Relaxed structures: Fm-3m RbH(100) on Fd-3m MgAl2O4(100)

2 cells of RbH(100) on 1 of MgAl2O4(100), with [010] along [011]; the film is strained by −4.4% and −4.4% in the plane and +0.5% along its normal. The learned potential PET-MAD placed the film on the substrate, for up to three pairs of terminations. DFT then relaxed up to 6 Å on each side of the interface, with the rest of the substrate held and the rest of the film rigid, and the same atoms of each slab alone.

The interface (18 Al, 14 H, 9 Mg, 36 O and 14 Rb atoms), relaxed in r2SCAN+rVV10:
91
Lattice="5.7005 0 0 0 5.7005 0 0 0 53.76" pbc="T T F"
O 1.285 3.203 7.386
O 4.088 4.568 7.934
Al 5.66 3.941 8.019
Mg 2.751 3.095 8.557
O 5.614 1.124 9.63
O 2.785 1.272 9.736
Al 4.183 5.614 9.669
O 0.094 4.374 9.76
Al 1.347 0.054 9.994
O 2.715 4.439 10.005
Mg 0.008 2.702 10.8
O 4.086 0.012 11.679
O 1.56 0.078 11.798
Al 2.87 1.448 11.822
Al 2.835 4.282 11.843
O 1.573 2.844 11.945
O 4.125 2.849 11.923
Mg 5.639 5.698 12.845
O 2.85 1.578 13.736
O 2.85 4.122 13.736
Al 1.425 2.85 13.845
Al 4.275 2.85 13.845
O 0 1.578 13.953
O 0 4.122 13.953
Mg 2.85 0 14.853
O 1.272 2.85 15.752
O 4.429 2.85 15.752
Al 0 1.425 15.86
Al 0 4.275 15.86
O 1.272 0 15.969
O 4.429 0 15.969
Mg 2.85 2.85 16.868
O 0 1.272 17.767
O 0 4.429 17.767
Al 1.425 0 17.876
Al 4.275 0 17.876
O 2.85 1.272 17.984
O 2.85 4.429 17.984
Mg 0 2.85 18.883
O 1.578 0 19.783
O 4.122 0 19.783
Al 2.85 1.425 19.891
Al 2.85 4.275 19.891
O 1.578 2.85 20
O 4.122 2.85 20
Mg 0.003 0.035 20.894
O 2.848 1.583 21.807
O 2.85 4.127 21.803
Al 1.429 2.841 21.92
Al 4.256 2.855 21.915
O 5.697 4.115 21.949
O 5.675 1.602 22.042
Mg 2.946 0.01 22.93
O 1.241 2.901 23.84
Al 0.004 4.324 23.765
O 4.413 2.917 23.903
O 1.303 0.015 23.979
Al 5.631 1.441 23.966
O 4.533 5.666 24.018
Mg 2.757 3.087 25.179
Al 1.749 0.313 25.72
H 0.253 1.228 25.787
O 2.826 1.509 26.214
O 1.964 4.453 26.359
Rb 4.443 5.659 27.748
Rb 1.743 2.775 28.47
H 4.624 2.853 28.82
H 1.496 2.781 31.641
Rb 4.34 2.8 31.603
H 4.236 5.652 31.625
Rb 1.397 5.632 31.736
Rb 1.422 2.787 34.66
H 4.272 2.787 34.66
H 1.422 5.637 34.66
Rb 4.272 5.637 34.66
H 1.422 2.787 37.655
Rb 4.272 2.787 37.655
Rb 1.422 5.637 37.655
H 4.272 5.637 37.655
Rb 1.422 2.787 40.65
H 4.272 2.787 40.65
H 1.422 5.637 40.65
Rb 4.272 5.637 40.65
Rb 4.279 2.793 43.635
Rb 1.429 5.644 43.635
H 1.428 2.793 43.657
H 4.278 5.643 43.657
H 4.261 2.779 46.558
H 1.41 5.63 46.558
Rb 1.417 2.784 46.654
Rb 4.268 5.634 46.654

The strained slab of Fm-3m RbH(100) alone (14 H and 14 Rb atoms), relaxed in r2SCAN+rVV10:
28
Lattice="5.7005 0 0 0 5.7005 0 0 0 32" pbc="T T F"
Rb 1.338 2.696 7.003
Rb 4.188 5.546 7.003
H 4.184 2.692 7.093
H 1.333 5.543 7.093
H 1.336 2.696 9.999
Rb 4.19 2.698 10.014
Rb 1.34 5.548 10.014
H 4.187 5.546 9.999
Rb 1.34 2.697 13.003
H 4.19 2.697 13.003
H 1.34 5.548 13.003
Rb 4.19 5.548 13.003
H 1.34 2.697 15.998
Rb 4.19 2.697 15.998
Rb 1.34 5.548 15.998
H 4.19 5.548 15.998
Rb 1.34 2.697 18.992
H 4.19 2.697 18.992
H 1.34 5.548 18.992
Rb 4.19 5.548 18.992
H 1.347 2.703 22
Rb 4.198 2.704 21.978
Rb 1.348 5.554 21.978
H 4.197 5.553 22
H 4.179 2.69 24.9
H 1.329 5.54 24.9
Rb 1.336 2.695 24.997
Rb 4.186 5.545 24.997
